Relaxed structures from a DFT study of an adatom of O on free-standing monolayer 2H-WS2

They can include metastable forms and reference structures, such as a clean host or a free molecule. Learned potentials proposed many of the starting structures, and made any amorphous part.

A slab (OS72W36, charge +2), relaxed in r2SCAN+rVV10:
109
Lattice="19.0199 0 0 -9.5099 16.4717 0 0 0 19" pbc="T T F"
S 6.348 1.838 7.731
S 9.514 1.836 7.736
S 4.759 4.59 7.743
S 7.929 4.59 7.736
S 11.093 4.589 7.748
S -4.729 15.546 7.745
S -1.571 15.547 7.735
S 0 1.815 7.819
S 3.174 1.844 7.757
S 12.677 1.832 7.771
S 15.841 1.836 7.81
S -1.586 4.542 7.81
S 1.581 4.571 7.776
S 14.262 4.589 7.771
S -3.17 7.315 7.775
S -0.002 7.309 7.772
S 3.17 7.323 7.762
S 6.344 7.337 7.763
S 9.51 7.341 7.766
S 12.675 7.336 7.766
S -4.762 10.067 7.78
S -1.584 10.058 7.767
S 1.59 10.063 7.777
S 4.767 10.078 7.801
S 7.933 10.095 7.823
S 11.075 10.091 7.812
S -6.342 12.8 7.804
S -3.169 12.802 7.764
S 0.012 12.804 7.764
S 3.183 12.804 7.81
S -7.91 15.543 7.83
S 4.741 15.532 7.838
S 1.589 15.552 7.767
S 6.384 12.85 7.932
S 9.467 12.869 7.952
S 7.906 15.563 8.063
W 3.234 0.01 9.324
W 6.366 0.003 9.297
W 9.501 0.006 9.308
W 4.771 2.76 9.304
W 7.929 2.755 9.296
W 11.082 2.758 9.314
W 14.24 2.774 9.347
W 0.004 5.489 9.346
W 3.178 5.491 9.323
W 6.346 5.494 9.31
W 9.506 5.497 9.313
W 12.669 5.503 9.324
W 15.844 5.492 9.346
W -4.756 8.235 9.338
W -1.584 8.231 9.336
W 1.585 8.227 9.334
W 4.751 8.225 9.335
W 7.925 8.232 9.347
W 11.096 8.236 9.343
W -3.163 10.975 9.334
W -0.003 10.976 9.333
W -4.738 13.73 9.337
W -1.578 13.726 9.317
W 1.576 13.724 9.345
W 12.643 0.011 9.354
W 0.134 0.069 9.437
W 15.711 0.082 9.441
W 1.604 2.75 9.353
W 17.424 2.724 9.4
W 6.334 10.949 9.408
W -6.333 10.975 9.368
W 3.161 10.968 9.362
W 9.509 10.97 9.421
W -7.86 13.705 9.418
W 4.715 13.696 9.426
W 7.877 13.703 9.633
S 3.222 1.849 10.89
S 6.358 1.838 10.861
S 9.496 1.84 10.87
S 12.637 1.862 10.901
S -1.585 4.591 10.921
S 1.605 4.589 10.903
S 4.772 4.578 10.877
S 7.926 4.573 10.872
S 11.08 4.584 10.881
S 14.241 4.605 10.905
S -3.17 7.323 10.904
S 0.001 7.32 10.904
S 3.169 7.307 10.896
S 6.337 7.301 10.894
S 9.511 7.304 10.898
S 12.679 7.318 10.9
S 1.566 10.048 10.907
S 4.725 10.018 10.932
S 11.117 10.035 10.94
S -4.734 10.055 10.911
S -1.583 10.061 10.899
S -6.274 12.79 10.948
S -3.149 12.812 10.891
S -0.015 12.809 10.896
S 3.109 12.78 10.948
O 8.776 15.381 10.879
S -7.74 15.575 10.943
S -4.69 15.571 10.884
S -1.579 15.562 10.874
S 1.536 15.566 10.899
S 0.035 1.873 10.968
S 15.786 1.916 10.97
S 7.922 10.013 10.96
S 6.24 12.678 11.042
S 9.573 12.743 11.043
S 4.608 15.545 10.995
S 7.206 15.465 11.269

A slab (OS72W36, charge +2), relaxed in r2SCAN+rVV10:
109
Lattice="19.0199 0 0 -9.5099 16.4717 0 0 0 19" pbc="T T F"
S 6.353 1.838 7.642
S 9.53 1.835 7.648
S 4.769 4.582 7.642
S 7.94 4.584 7.644
S 3.164 7.323 7.644
S 6.355 7.335 7.648
S -1.585 15.549 7.643
S 3.17 1.829 7.677
S 12.7 1.836 7.691
S -1.589 4.534 7.735
S 1.581 4.588 7.673
S 11.114 4.586 7.672
S 14.283 4.561 7.712
S -3.174 7.311 7.693
S -0.009 7.308 7.671
S 9.529 7.33 7.672
S 12.682 7.321 7.692
S -4.765 10.066 7.693
S -1.602 10.055 7.669
S 1.574 10.065 7.65
S 4.756 10.064 7.652
S 7.94 10.08 7.691
S 11.092 10.088 7.712
S -6.377 12.827 7.734
S -3.185 12.809 7.671
S -0.006 12.802 7.65
S 3.165 12.808 7.672
S 6.335 12.824 7.716
S -4.746 15.546 7.672
S 4.764 15.545 7.716
S 1.584 15.557 7.652
S 0.012 1.792 7.789
S 15.869 1.809 7.768
S 9.502 12.837 7.767
S -7.951 15.585 7.789
S 7.959 15.576 7.956
W 6.36 0.014 9.21
W 7.944 2.747 9.203
W 4.77 2.753 9.21
W 11.097 2.757 9.23
W 3.193 5.5 9.211
W 6.352 5.505 9.204
W 9.509 5.489 9.224
W -1.578 8.23 9.24
W 1.583 8.243 9.216
W 4.748 8.226 9.207
W 7.937 8.231 9.23
W -3.171 10.989 9.24
W -0.014 10.972 9.218
W 3.165 10.964 9.218
W 6.32 10.967 9.238
W -1.579 13.72 9.216
W 1.568 13.73 9.218
W -0.011 16.469 9.207
W 3.148 16.46 9.238
W 3.234 0.006 9.261
W -1.559 2.728 9.339
W 14.259 2.737 9.288
W 1.623 2.796 9.261
W -3.168 5.502 9.273
W 0.001 5.493 9.253
W 12.692 5.487 9.254
W 11.098 8.247 9.254
W 14.259 8.232 9.255
W -6.329 10.976 9.273
W 9.5 10.979 9.288
W -4.752 13.724 9.253
W 4.718 13.704 9.267
W -7.926 13.757 9.339
W 15.763 0.009 9.36
W 7.89 13.645 9.36
W 0.078 0.044 9.459
S 6.363 1.845 10.769
S 9.506 1.827 10.775
S 12.646 1.824 10.813
S 3.226 1.862 10.804
S -1.575 4.604 10.845
S 1.626 4.629 10.804
S 4.78 4.587 10.769
S 7.923 4.574 10.773
S 11.086 4.578 10.798
S 14.261 4.583 10.832
S -3.164 7.337 10.818
S 0.014 7.334 10.799
S 3.174 7.324 10.774
S 6.336 7.318 10.775
S 9.508 7.31 10.798
S 12.677 7.318 10.816
S 4.732 10.033 10.784
S 7.903 10.039 10.813
S -4.738 10.063 10.818
S -1.582 10.067 10.795
S 1.576 10.063 10.78
S 11.1 10.058 10.832
S -6.309 12.804 10.844
S -3.151 12.816 10.799
S -0.007 12.804 10.78
S 3.121 12.782 10.795
S -4.688 15.564 10.804
S -1.58 15.557 10.774
S 1.546 15.552 10.784
S 15.835 1.843 10.891
S 0.106 1.963 10.887
S 6.254 12.711 10.856
S 9.514 12.791 10.891
S 4.625 15.531 10.856
S -7.756 15.581 10.886
S 7.436 15.274 11.117
O 8.777 16.047 11.358

A slab (OS72W36, charge +2), relaxed in r2SCAN+rVV10:
109
Lattice="19.0199 0 0 -9.5099 16.4717 0 0 0 19" pbc="T T F"
S 3.17 1.829 7.279
S 6.342 1.835 7.285
S 9.513 1.828 7.287
S 12.672 1.828 7.282
S 0.009 1.851 7.253
S 15.847 1.859 7.259
S -1.589 4.581 7.281
S 1.589 4.586 7.281
S 4.761 4.574 7.285
S 7.92 4.572 7.288
S 11.094 4.582 7.288
S 14.266 4.578 7.285
S -3.171 7.328 7.288
S 0.005 7.32 7.287
S 3.165 7.318 7.287
S 6.34 7.324 7.288
S 9.515 7.316 7.289
S 12.675 7.318 7.289
S -4.748 10.061 7.288
S -1.59 10.063 7.289
S 1.583 10.069 7.288
S 4.756 10.057 7.284
S 7.92 10.059 7.283
S 11.098 10.065 7.285
S -6.337 12.804 7.281
S -3.168 12.815 7.286
S 0.002 12.807 7.287
S 3.157 12.803 7.283
S 6.322 12.802 7.262
S 9.534 12.793 7.259
S 4.738 15.544 7.261
S -7.902 15.553 7.253
S -4.744 15.553 7.281
S -1.59 15.553 7.286
S 1.578 15.56 7.283
S 7.919 15.552 7.283
W 0.029 0.016 8.804
W 6.34 0.01 8.848
W 15.817 0.031 8.812
W -1.573 2.738 8.832
W 4.747 2.74 8.845
W 7.934 2.739 8.85
W 14.257 2.741 8.84
W 1.582 2.756 8.836
W 11.095 2.756 8.848
W -3.17 5.503 8.847
W -0.007 5.486 8.846
W 3.18 5.485 8.848
W 7.935 8.229 8.849
W -6.329 10.974 8.848
W 3.179 10.973 8.848
W 6.335 10.993 8.841
W 9.503 10.976 8.841
W -7.925 13.739 8.832
W -4.762 13.721 8.846
W 1.583 13.738 8.848
W 4.742 13.718 8.836
W 7.937 13.682 8.812
W -6.332 16.462 8.836
W -0.011 16.465 8.849
W 3.178 16.461 8.84
W 6.34 5.5 8.85
W 9.499 5.483 8.852
W 12.689 5.485 8.851
W -1.574 8.23 8.851
W 1.585 8.246 8.851
W 4.744 8.228 8.85
W 11.095 8.246 8.852
W 14.254 8.229 8.852
W -3.17 10.992 8.851
W -0.011 10.974 8.851
W -1.576 13.72 8.85
S 7.922 15.554 10.279
S 0.003 1.819 10.397
S 3.162 1.825 10.401
S 6.338 1.834 10.411
S 9.515 1.827 10.411
S 12.679 1.824 10.405
S 15.856 1.83 10.397
S -1.587 4.565 10.403
S 1.584 4.575 10.407
S 4.758 4.57 10.411
S 7.919 4.571 10.414
S 11.095 4.579 10.413
S 14.271 4.569 10.409
S -3.169 7.324 10.413
S 0.005 7.315 10.413
S 3.165 7.316 10.413
S 6.34 7.325 10.412
S 9.513 7.318 10.413
S 12.675 7.317 10.415
S -4.751 10.065 10.413
S -1.59 10.063 10.414
S 1.586 10.071 10.413
S 4.761 10.064 10.41
S 7.92 10.067 10.406
S 11.093 10.074 10.41
S -6.349 12.814 10.404
S -3.172 12.818 10.413
S 0.005 12.809 10.413
S 3.168 12.81 10.406
S 6.343 12.821 10.399
S 9.514 12.816 10.398
S -7.932 15.564 10.397
S -4.755 15.555 10.407
S -1.591 15.554 10.412
S 1.587 15.562 10.409
S 4.765 15.554 10.399
O 7.915 15.552 11.747

A slab (OS72W36), relaxed in r2SCAN+rVV10:
109
Lattice="19.0199 0 0 -9.5099 16.4717 0 0 0 19" pbc="T T F"
S 3.173 1.831 7.271
S 6.342 1.83 7.275
S 9.509 1.83 7.276
S 12.678 1.831 7.272
S 0.003 1.852 7.251
S 15.847 1.852 7.252
S -1.585 4.584 7.272
S 1.588 4.582 7.272
S 4.756 4.576 7.275
S 7.925 4.575 7.277
S 11.095 4.576 7.276
S 14.263 4.581 7.273
S -3.17 7.323 7.277
S 0 7.323 7.277
S 3.17 7.321 7.277
S 6.34 7.319 7.276
S 9.511 7.319 7.276
S 12.681 7.321 7.277
S -4.752 10.064 7.277
S -1.585 10.066 7.279
S 1.583 10.064 7.277
S 4.751 10.061 7.273
S 7.925 10.064 7.272
S 11.1 10.061 7.273
S -6.332 12.806 7.272
S -3.167 12.809 7.276
S -0.002 12.809 7.277
S 3.163 12.807 7.272
S 6.323 12.798 7.252
S 9.528 12.797 7.252
S -7.904 15.548 7.251
S 4.735 15.548 7.252
S -4.748 15.555 7.272
S -1.584 15.555 7.277
S 1.579 15.555 7.273
S 7.925 15.556 7.274
W 0.032 0.018 8.805
W 6.341 0 8.838
W 9.51 0 8.839
W 15.819 0.018 8.806
W -1.584 2.747 8.825
W 1.582 2.749 8.829
W 4.756 2.745 8.836
W 7.925 2.745 8.839
W 11.095 2.745 8.837
W 14.269 2.749 8.83
W -3.171 5.493 8.837
W 0.002 5.493 8.837
W 3.171 5.491 8.838
W 6.34 5.49 8.839
W 9.51 5.49 8.839
W 12.68 5.491 8.839
W -4.754 8.236 8.841
W -1.585 8.236 8.841
W 1.585 8.236 8.841
W 4.755 8.235 8.839
W 7.925 8.235 8.837
W 11.095 8.235 8.839
W -6.338 10.978 8.837
W -3.169 10.981 8.841
W 0 10.981 8.841
W 3.169 10.978 8.837
W 6.335 10.982 8.83
W 9.515 10.982 8.83
W -7.923 13.725 8.825
W -4.752 13.726 8.837
W -1.585 13.725 8.84
W 1.583 13.726 8.837
W 4.754 13.725 8.825
W 7.926 13.69 8.806
W -6.338 16.467 8.829
W 3.169 16.466 8.83
S 7.927 15.557 10.275
S -0.002 1.826 10.389
S 3.167 1.828 10.393
S 6.339 1.83 10.401
S 9.511 1.83 10.401
S 12.684 1.828 10.394
S 15.853 1.827 10.389
S -1.584 4.572 10.395
S 1.585 4.574 10.399
S 4.755 4.574 10.401
S 7.925 4.575 10.402
S 11.096 4.574 10.401
S 14.266 4.574 10.399
S -3.17 7.319 10.403
S 0 7.319 10.403
S 3.171 7.32 10.402
S 6.341 7.321 10.401
S 9.509 7.321 10.401
S 12.68 7.32 10.402
S -4.755 10.066 10.403
S -1.585 10.066 10.404
S 1.586 10.066 10.403
S 4.756 10.067 10.399
S 7.926 10.07 10.394
S 11.094 10.067 10.399
S -6.342 12.813 10.395
S -3.17 12.811 10.403
S 0.001 12.811 10.403
S 3.173 12.813 10.395
S 6.342 12.815 10.39
S 9.509 12.815 10.389
S -7.929 15.556 10.389
S -4.756 15.557 10.399
S -1.585 15.557 10.402
S 1.587 15.557 10.399
S 4.76 15.556 10.39
O 7.93 15.559 11.749

A slab (OS72W36, charge +1, net moment 1 μB), relaxed in r2SCAN+rVV10:
109
Lattice="19.0199 0 0 -9.5099 16.4717 0 0 0 19" pbc="T T F"
S 3.171 1.83 7.277
S 6.341 1.833 7.282
S 9.511 1.828 7.282
S 12.674 1.83 7.276
S 0.007 1.852 7.252
S 15.847 1.857 7.254
S -1.587 4.583 7.277
S 1.588 4.584 7.278
S 4.759 4.575 7.281
S 7.922 4.573 7.283
S 11.094 4.579 7.282
S 14.265 4.58 7.278
S -3.17 7.327 7.282
S 0.003 7.322 7.282
S 3.167 7.319 7.283
S 6.339 7.321 7.282
S 9.513 7.317 7.281
S 12.678 7.319 7.282
S -4.749 10.063 7.282
S -1.587 10.064 7.284
S 1.582 10.067 7.283
S 4.753 10.059 7.279
S 7.922 10.06 7.276
S 11.099 10.063 7.278
S -6.334 12.805 7.277
S -3.167 12.812 7.282
S 0 12.808 7.283
S 3.159 12.804 7.277
S 6.322 12.8 7.257
S 9.532 12.795 7.254
S 4.737 15.546 7.256
S -7.903 15.551 7.253
S -4.745 15.554 7.278
S -1.587 15.554 7.283
S 1.578 15.558 7.279
S 7.922 15.554 7.278
W 0.03 0.017 8.806
W 6.341 0.004 8.846
W 15.818 0.026 8.809
W -1.58 2.742 8.829
W 4.752 2.743 8.843
W 7.929 2.743 8.846
W 14.263 2.745 8.835
W 1.582 2.752 8.835
W 11.095 2.75 8.843
W -3.171 5.497 8.843
W -0.002 5.49 8.843
W 3.175 5.489 8.845
W 6.34 5.494 8.846
W 9.505 5.487 8.846
W 12.684 5.488 8.845
W -1.58 8.233 8.847
W 1.585 8.24 8.847
W 4.75 8.232 8.846
W 7.93 8.232 8.843
W 11.095 8.239 8.845
W 14.261 8.233 8.847
W -6.334 10.976 8.843
W -3.169 10.985 8.848
W -0.005 10.978 8.848
W 3.173 10.976 8.844
W 6.336 10.987 8.836
W 9.509 10.979 8.835
W -7.924 13.731 8.829
W -4.756 13.724 8.843
W -1.581 13.723 8.847
W 1.583 13.731 8.844
W 4.748 13.722 8.832
W 7.932 13.685 8.809
W -6.335 16.465 8.835
W -0.005 16.469 8.846
W 3.173 16.464 8.836
S 7.922 15.554 10.277
S 0 1.823 10.394
S 3.164 1.826 10.4
S 6.338 1.833 10.409
S 9.514 1.829 10.409
S 12.681 1.826 10.401
S 15.854 1.83 10.395
S -1.587 4.568 10.401
S 1.585 4.575 10.406
S 4.757 4.572 10.409
S 7.922 4.573 10.41
S 11.095 4.577 10.409
S 14.268 4.571 10.405
S -3.17 7.322 10.41
S 0.003 7.317 10.41
S 3.168 7.318 10.41
S 6.341 7.324 10.409
S 9.512 7.32 10.408
S 12.677 7.318 10.41
S -4.753 10.065 10.41
S -1.588 10.064 10.412
S 1.586 10.069 10.411
S 4.76 10.065 10.406
S 7.923 10.068 10.401
S 11.093 10.07 10.405
S -6.346 12.812 10.401
S -3.171 12.814 10.411
S 0.003 12.81 10.411
S 3.17 12.811 10.403
S 6.343 12.818 10.396
S 9.512 12.814 10.395
S -7.931 15.56 10.394
S -4.755 15.556 10.406
S -1.587 15.555 10.411
S 1.587 15.56 10.406
S 4.763 15.555 10.395
O 7.921 15.555 11.748

A slab (OS72W36), relaxed in HSE06:
109
Lattice="18.9535 0 0 -9.4768 16.4142 0 0 0 19" pbc="T T F"
S 0.003 1.845 7.257
S 3.161 1.825 7.276
S 6.319 1.824 7.279
S 9.476 1.824 7.28
S 12.634 1.825 7.276
S 15.792 1.845 7.257
S -1.579 4.568 7.276
S 1.582 4.566 7.277
S 4.74 4.56 7.28
S 7.898 4.559 7.281
S 11.056 4.56 7.28
S 14.213 4.566 7.277
S -3.158 7.298 7.281
S 0 7.298 7.281
S 3.158 7.296 7.281
S 6.318 7.294 7.28
S 9.477 7.294 7.279
S 12.637 7.296 7.281
S -4.735 10.029 7.281
S -1.579 10.031 7.283
S 1.577 10.03 7.281
S 4.734 10.026 7.277
S 7.898 10.029 7.276
S 11.061 10.026 7.276
S -6.31 12.762 7.276
S -3.156 12.765 7.281
S -0.002 12.765 7.281
S 3.152 12.762 7.276
S 6.301 12.753 7.257
S 9.494 12.753 7.257
S -7.877 15.494 7.257
S -4.731 15.501 7.276
S -1.579 15.501 7.281
S 1.573 15.501 7.277
S 4.719 15.494 7.257
S 7.897 15.502 7.282
W 0.031 0.017 8.808
W 6.319 0 8.838
W 9.476 0 8.838
W 15.765 0.018 8.808
W -1.579 2.737 8.825
W 1.577 2.74 8.829
W 4.739 2.736 8.836
W 7.898 2.736 8.839
W 11.056 2.736 8.836
W 14.218 2.74 8.83
W -3.16 5.474 8.836
W 0.002 5.474 8.836
W 3.16 5.472 8.838
W 6.318 5.471 8.839
W 9.477 5.471 8.839
W 12.635 5.472 8.838
W -4.738 8.207 8.84
W -1.579 8.207 8.841
W 1.579 8.207 8.84
W 4.739 8.206 8.838
W 7.898 8.207 8.836
W 11.057 8.206 8.838
W -6.316 10.94 8.836
W -3.158 10.943 8.841
W 0 10.943 8.841
W 3.158 10.94 8.837
W 6.313 10.943 8.83
W 9.482 10.943 8.829
W 7.898 13.644 8.808
W -7.895 13.678 8.825
W -4.735 13.678 8.836
W -1.579 13.678 8.84
W 1.577 13.678 8.837
W 4.737 13.678 8.825
W -6.315 16.41 8.829
W 3.157 16.41 8.83
S 7.898 15.502 10.277
S -0.001 1.822 10.384
S 3.156 1.822 10.388
S 6.317 1.824 10.396
S 9.478 1.824 10.396
S 12.639 1.822 10.389
S 15.796 1.823 10.385
S -1.579 4.556 10.39
S 1.579 4.558 10.394
S 4.738 4.558 10.396
S 7.898 4.559 10.397
S 11.057 4.558 10.396
S 14.216 4.559 10.394
S -3.159 7.294 10.398
S 0 7.294 10.398
S 3.16 7.295 10.397
S 6.319 7.296 10.396
S 9.476 7.296 10.396
S 12.635 7.295 10.397
S -4.739 10.031 10.398
S -1.579 10.031 10.399
S 1.58 10.031 10.398
S 4.739 10.032 10.394
S 7.898 10.035 10.389
S 11.056 10.032 10.394
S -6.32 12.768 10.39
S -3.159 12.767 10.398
S 0.001 12.767 10.398
S 3.162 12.768 10.39
S 6.319 12.769 10.385
S 9.477 12.769 10.384
S -7.899 15.502 10.384
S -4.739 15.503 10.394
S -1.579 15.503 10.397
S 1.581 15.503 10.394
S 4.741 15.502 10.385
O 7.898 15.503 11.743

A slab (OS72W36, charge -1, net moment 1 μB), relaxed in r2SCAN+rVV10:
109
Lattice="19.0199 0 0 -9.5099 16.4717 0 0 0 19" pbc="T T F"
S 3.173 1.83 7.27
S 6.343 1.83 7.272
S 9.511 1.831 7.273
S 12.679 1.829 7.271
S 0.003 1.852 7.252
S 15.849 1.851 7.252
S -1.584 4.583 7.27
S 1.589 4.581 7.27
S 4.757 4.577 7.272
S 7.926 4.575 7.274
S 11.096 4.576 7.273
S 14.264 4.581 7.272
S -3.169 7.323 7.274
S 0.001 7.324 7.274
S 3.17 7.321 7.274
S 6.342 7.321 7.273
S 9.511 7.321 7.273
S 12.681 7.321 7.275
S -4.752 10.065 7.274
S -1.584 10.066 7.275
S 1.584 10.065 7.274
S 4.752 10.063 7.272
S 7.925 10.065 7.272
S 11.1 10.062 7.272
S -6.333 12.807 7.271
S -3.166 12.81 7.274
S -0.001 12.811 7.274
S 3.163 12.807 7.272
S 6.323 12.798 7.252
S 9.527 12.8 7.253
S -7.904 15.548 7.252
S 4.735 15.547 7.252
S -4.748 15.556 7.27
S -1.584 15.555 7.274
S 1.581 15.555 7.272
S 7.923 15.554 7.281
W 0.034 0.019 8.805
W 6.343 0 8.833
W 9.51 0 8.834
W 15.815 0.019 8.806
W -1.584 2.748 8.822
W 1.583 2.749 8.825
W 4.757 2.746 8.831
W 7.927 2.745 8.833
W 11.096 2.745 8.832
W 14.27 2.747 8.827
W -3.169 5.493 8.832
W 0.002 5.493 8.832
W 3.172 5.492 8.833
W 6.341 5.491 8.833
W 9.512 5.491 8.834
W 12.68 5.491 8.834
W -4.753 8.236 8.835
W -1.584 8.236 8.835
W 1.586 8.236 8.835
W 4.756 8.234 8.834
W 7.926 8.236 8.832
W 11.096 8.235 8.834
W -6.337 10.979 8.833
W -3.169 10.981 8.835
W 0.001 10.981 8.835
W 3.169 10.979 8.833
W 6.336 10.983 8.828
W 9.515 10.983 8.828
W -7.922 13.726 8.823
W -4.751 13.726 8.832
W -1.584 13.726 8.835
W 1.583 13.726 8.833
W 4.754 13.725 8.824
W 7.924 13.685 8.807
W -6.337 16.467 8.826
W 3.17 16.466 8.828
S 7.925 15.556 10.27
S -0.001 1.829 10.383
S 3.168 1.828 10.386
S 6.341 1.831 10.392
S 9.512 1.831 10.393
S 12.683 1.828 10.388
S 15.855 1.829 10.385
S -1.584 4.573 10.388
S 1.587 4.575 10.391
S 4.756 4.575 10.392
S 7.926 4.575 10.393
S 11.097 4.574 10.394
S 14.266 4.575 10.392
S -3.168 7.32 10.395
S 0.001 7.321 10.394
S 3.171 7.32 10.394
S 6.343 7.321 10.393
S 9.51 7.322 10.394
S 12.68 7.32 10.394
S -4.754 10.067 10.395
S -1.585 10.065 10.395
S 1.586 10.066 10.396
S 4.756 10.067 10.393
S 7.925 10.069 10.388
S 11.096 10.067 10.392
S -6.341 12.812 10.388
S -3.169 12.811 10.395
S 0 12.812 10.396
S 3.172 12.811 10.389
S 6.341 12.814 10.388
S 9.511 12.815 10.386
S -7.926 15.556 10.384
S -4.755 15.558 10.391
S -1.585 15.556 10.395
S 1.587 15.556 10.393
S 4.758 15.555 10.387
O 7.925 15.557 11.748

A slab (OS72W36, charge -1, net moment 1 μB), relaxed in r2SCAN+rVV10:
109
Lattice="19.0199 0 0 -9.5099 16.4717 0 0 0 19" pbc="T T F"
S 0.005 1.85 7.254
S 3.173 1.829 7.271
S 6.344 1.828 7.273
S 9.513 1.829 7.273
S 12.68 1.829 7.272
S 15.85 1.849 7.254
S -1.584 4.581 7.272
S 1.589 4.578 7.272
S 4.758 4.574 7.274
S 7.927 4.573 7.275
S 11.097 4.573 7.274
S 14.266 4.579 7.273
S -3.168 7.32 7.275
S 0.002 7.321 7.275
S 3.17 7.319 7.274
S 6.342 7.317 7.274
S 9.513 7.318 7.274
S 12.682 7.318 7.276
S -4.75 10.062 7.275
S -1.584 10.063 7.276
S 1.584 10.061 7.274
S 4.753 10.059 7.271
S 7.926 10.062 7.271
S 11.101 10.058 7.273
S -6.332 12.805 7.271
S -3.165 12.807 7.274
S 0 12.808 7.273
S 3.164 12.805 7.271
S 6.324 12.795 7.251
S 9.53 12.797 7.253
S -7.903 15.546 7.254
S 4.737 15.546 7.252
S -4.746 15.554 7.272
S -1.583 15.554 7.274
S 1.582 15.552 7.271
S 7.926 15.555 7.282
W 0.036 0.018 8.808
W 15.816 0.017 8.807
W -1.583 2.744 8.825
W 1.584 2.747 8.828
W 4.758 2.743 8.832
W 7.928 2.742 8.834
W 11.097 2.743 8.833
W 14.27 2.746 8.828
W -3.168 5.491 8.834
W 0.003 5.491 8.834
W 3.173 5.49 8.834
W 6.342 5.488 8.834
W 9.513 5.488 8.834
W 12.681 5.488 8.835
W -4.752 8.233 8.836
W -1.583 8.233 8.836
W 1.587 8.233 8.835
W 4.756 8.232 8.834
W 7.927 8.233 8.832
W 11.097 8.232 8.835
W -6.336 10.977 8.833
W -3.167 10.978 8.836
W 0.002 10.979 8.835
W 3.17 10.976 8.832
W 6.336 10.98 8.827
W 9.516 10.98 8.827
W -7.921 13.723 8.823
W -4.75 13.723 8.833
W -1.582 13.723 8.835
W 1.584 13.723 8.832
W 4.755 13.723 8.823
W 7.925 13.684 8.806
W -6.336 16.465 8.827
W -3.166 16.47 8.834
W 0.001 16.47 8.834
W 3.17 16.464 8.828
S 7.926 15.552 10.271
S 0.001 1.827 10.387
S 3.169 1.827 10.388
S 6.342 1.828 10.394
S 9.514 1.828 10.394
S 12.684 1.825 10.388
S 15.855 1.825 10.387
S -1.583 4.571 10.39
S 1.588 4.572 10.393
S 4.758 4.573 10.393
S 7.927 4.573 10.394
S 11.097 4.571 10.395
S 14.268 4.573 10.394
S -3.167 7.318 10.397
S 0.003 7.319 10.396
S 3.172 7.318 10.395
S 6.343 7.318 10.393
S 9.511 7.319 10.394
S 12.681 7.318 10.396
S -4.752 10.064 10.396
S -1.583 10.064 10.396
S 1.587 10.063 10.395
S 4.757 10.064 10.392
S 7.925 10.067 10.387
S 11.097 10.063 10.393
S -6.34 12.81 10.389
S -3.167 12.809 10.395
S 0.003 12.809 10.396
S 3.173 12.81 10.388
S 6.341 12.811 10.386
S 9.512 12.812 10.385
S -7.925 15.552 10.386
S -4.752 15.555 10.392
S -1.583 15.555 10.395
S 1.588 15.553 10.392
S 4.759 15.552 10.387
O 7.922 15.546 11.749

A slab (OS72W36, charge -2), relaxed in r2SCAN+rVV10:
109
Lattice="19.0199 0 0 -9.5099 16.4717 0 0 0 19" pbc="T T F"
S 7.927 15.557 7.069
S 0 1.807 7.232
S 3.176 1.833 7.219
S 6.342 1.829 7.219
S 9.511 1.829 7.219
S 12.676 1.833 7.219
S 15.852 1.807 7.232
S -1.584 4.561 7.222
S 1.581 4.575 7.217
S 4.755 4.577 7.219
S 7.927 4.576 7.22
S 11.098 4.577 7.219
S 14.271 4.575 7.217
S -3.167 7.319 7.222
S 0 7.319 7.222
S 3.169 7.322 7.22
S 6.34 7.321 7.219
S 9.513 7.321 7.219
S 12.684 7.323 7.22
S -4.754 10.069 7.222
S -1.583 10.066 7.221
S 1.588 10.069 7.222
S 4.755 10.071 7.217
S 7.927 10.06 7.219
S 11.098 10.071 7.217
S -6.351 12.819 7.222
S -3.171 12.811 7.222
S 0.004 12.811 7.222
S 3.184 12.819 7.222
S 6.361 12.823 7.232
S 9.491 12.823 7.233
S -7.944 15.567 7.232
S -4.757 15.553 7.217
S -1.583 15.554 7.22
S 1.59 15.553 7.217
S 4.777 15.568 7.232
W 3.184 0.014 8.784
W 12.668 0.015 8.784
W 4.758 2.746 8.781
W 7.926 2.744 8.781
W 11.095 2.747 8.781
W 17.436 2.735 8.784
W 1.605 2.75 8.784
W 14.247 2.751 8.784
W -3.164 5.486 8.784
W -0.003 5.486 8.784
W 3.167 5.491 8.781
W 6.34 5.491 8.781
W 9.513 5.492 8.781
W 12.686 5.491 8.781
W -4.752 8.237 8.783
W -1.583 8.236 8.783
W 1.586 8.237 8.782
W 4.754 8.24 8.781
W 7.927 8.234 8.781
W 11.099 8.24 8.781
W -6.34 10.987 8.784
W -3.168 10.981 8.783
W 0.001 10.981 8.783
W 3.174 10.987 8.783
W 6.347 10.962 8.784
W 9.506 10.962 8.784
W -4.759 13.725 8.784
W -1.583 13.726 8.782
W 1.593 13.726 8.783
W 4.766 13.732 8.784
W 11.087 13.732 8.784
W 7.926 13.857 8.79
W 6.454 16.407 8.79
W 9.399 16.407 8.79
W -3.171 16.468 8.781
W 0.004 16.468 8.781
S 0.006 1.813 10.342
S 3.177 1.834 10.345
S 6.342 1.83 10.344
S 9.511 1.83 10.344
S 12.676 1.834 10.345
S 15.846 1.813 10.342
S -1.584 4.562 10.347
S 1.584 4.575 10.349
S 4.756 4.576 10.344
S 7.927 4.576 10.342
S 11.097 4.577 10.344
S 14.269 4.575 10.349
S -3.167 7.319 10.345
S 0.001 7.319 10.345
S 3.171 7.322 10.343
S 6.341 7.321 10.344
S 9.512 7.321 10.344
S 12.682 7.322 10.343
S -4.755 10.068 10.345
S -1.583 10.066 10.345
S 1.588 10.068 10.345
S 4.756 10.069 10.349
S 7.927 10.059 10.345
S 11.097 10.069 10.349
S -6.35 12.818 10.347
S -3.17 12.812 10.345
S 0.004 12.812 10.345
S 3.183 12.819 10.347
S 6.359 12.816 10.342
S 9.493 12.816 10.342
S -7.936 15.57 10.342
S -4.755 15.555 10.349
S -1.583 15.556 10.343
S 1.589 15.555 10.349
S 4.769 15.57 10.342
S 7.926 15.557 10.437
O 7.926 15.557 11.931
